Relaxed surfaces of Ag3S4O16 (P-1)

Miller indices refer to the conventional cell with roughly a = 9.7 Å, b = 4.7 Å, c = 7.7 Å, alpha = 81.8°, beta = 95.2°, gamma = 110.1°. A slab's termination, or an adsorbate's site, needn't be the most stable one. Unless it was free, the lattice is the bulk crystal's, which may come from another functional.

A (100) slab with H added as an adsorbate (6 Ag, 1 H, 32 O and 8 S atoms, net moment 1 μB), relaxed in r2SCAN with the first 16 atoms held:
47
Lattice="-3.5115 7.6703 0 -9.4797 0 0 0 0 21.0769" pbc="T T F"
O -9.637 1.859 5.964
O -4.89 1.86 5.963
O -7.491 4.353 6.004
O -2.746 4.353 6.007
O -8.826 7.098 6.072
O -4.085 7.095 6.073
O -7.876 0.345 6.45
O -3.134 0.342 6.449
S -9.349 0.642 6.647
S -4.606 0.642 6.647
Ag -10.415 6.345 7.059
Ag -5.675 6.341 7.059
S -7.925 4.391 7.36
S -3.182 4.391 7.362
O -9.405 4.655 7.578
O -4.663 4.652 7.58
O -9.693 0.633 8.099
O -4.94 0.663 8.094
O -7.684 3.137 8.116
O -2.964 3.136 8.121
O -11.961 5.539 8.1
O -7.217 5.536 8.101
Ag -4.672 2.462 9.245
Ag -9.031 2.083 9.493
O -10.626 7.37 9.953
O -4.465 4.241 10.452
O -6.151 1.796 10.618
O -5.727 6.943 10.679
O -8.341 7.506 10.805
O -10.513 4.631 10.857
S -6.234 0.361 10.986
O -2.437 1.694 10.988
O -0.3 0.597 11.07
O -8.53 3.328 11.085
Ag -12.005 6.259 11.103
S -1.709 0.424 11.514
Ag -7.27 5.962 11.61
H -2.979 2.143 11.712
S -9.596 4.045 11.861
S -4.622 4.213 11.939
O -6.765 0.151 12.304
O -6.066 4.426 12.32
O -4.195 2.953 12.51
O -3.832 5.364 12.455
O -8.804 5.129 12.593
O -1.938 0.245 12.904
O -10.25 3.274 12.874

A (100) slab with H added as an adsorbate (6 Ag, 1 H, 32 O and 8 S atoms, net moment 1 μB), relaxed in r2SCAN with the first 16 atoms held:
47
Lattice="-3.5115 7.6703 0 -9.4797 0 0 0 0 21.0769" pbc="T T F"
O -9.637 1.859 5.964
O -4.89 1.86 5.963
O -7.491 4.353 6.004
O -2.746 4.353 6.007
O -8.826 7.098 6.072
O -4.085 7.095 6.073
O -7.876 0.345 6.45
O -3.134 0.342 6.449
S -9.349 0.642 6.647
S -4.606 0.642 6.647
Ag -10.415 6.345 7.059
Ag -5.675 6.341 7.059
S -7.925 4.391 7.36
S -3.182 4.391 7.362
O -9.405 4.655 7.578
O -4.663 4.652 7.58
O -4.945 0.647 8.092
O -9.683 0.651 8.098
O -7.729 3.141 8.135
O -2.952 3.135 8.124
O -11.956 5.533 8.101
O -7.213 5.532 8.103
Ag -9.478 2.431 9.295
Ag -4.612 2.402 9.276
O -6.34 1.743 10.347
O -1.721 1.691 10.416
O -9.343 4.208 10.493
O -5.621 6.932 10.455
O -10.421 7.063 10.644
O -4.184 3.879 10.815
O -4.644 0.221 10.903
O -9.51 0.226 11.19
S -6.117 0.519 11.171
S -1.498 0.459 11.223
Ag -7.225 6.159 11.418
Ag -11.993 6.142 11.784
O -6.339 4.358 11.872
S -9.5 4.18 11.979
S -4.886 4.13 12.08
O -10.917 4.433 12.375
O -2.102 0.509 12.521
O -8.79 5.458 12.457
O -6.353 0.8 12.574
O -9.009 2.987 12.587
O -4.242 5.23 12.789
H -5.487 2.182 12.862
O -4.808 2.918 13.009

A (100) slab (6 Ag, 32 O and 8 S atoms, net moment 2 μB), relaxed in r2SCAN with the first 16 atoms held:
46
Lattice="-3.5115 7.6703 0 -9.4797 0 0 0 0 21.0769" pbc="T T F"
O -9.637 1.859 5.964
O -4.89 1.86 5.963
O -7.491 4.353 6.004
O -2.746 4.353 6.007
O -8.826 7.098 6.072
O -4.085 7.095 6.073
O -7.876 0.345 6.45
O -3.134 0.342 6.449
S -9.349 0.642 6.647
S -4.606 0.642 6.647
Ag -10.415 6.345 7.059
Ag -5.675 6.341 7.059
S -7.925 4.391 7.36
S -3.182 4.391 7.362
O -9.405 4.655 7.578
O -4.663 4.652 7.58
O -9.685 0.652 8.097
O -4.941 0.651 8.097
O -7.716 3.133 8.123
O -2.968 3.133 8.124
O -11.952 5.531 8.104
O -7.213 5.529 8.102
Ag -9.426 2.427 9.282
Ag -4.67 2.422 9.286
O -6.376 1.717 10.448
O -1.65 1.713 10.442
O -9.161 4.197 10.473
O -4.395 4.193 10.476
O -10.393 6.992 10.47
O -5.653 6.985 10.465
O -9.433 0.197 10.985
O -4.689 0.192 10.994
S -6.168 0.459 11.211
S -1.433 0.456 11.205
Ag -11.932 6.181 11.514
Ag -7.191 6.172 11.507
S -9.491 4.206 11.924
S -4.742 4.207 11.924
O -10.961 4.512 12.127
O -6.216 4.503 12.109
O -8.776 5.416 12.497
O -4.039 5.424 12.5
O -6.604 0.502 12.566
O -1.864 0.496 12.562
O -9.211 2.986 12.606
O -4.461 2.991 12.613
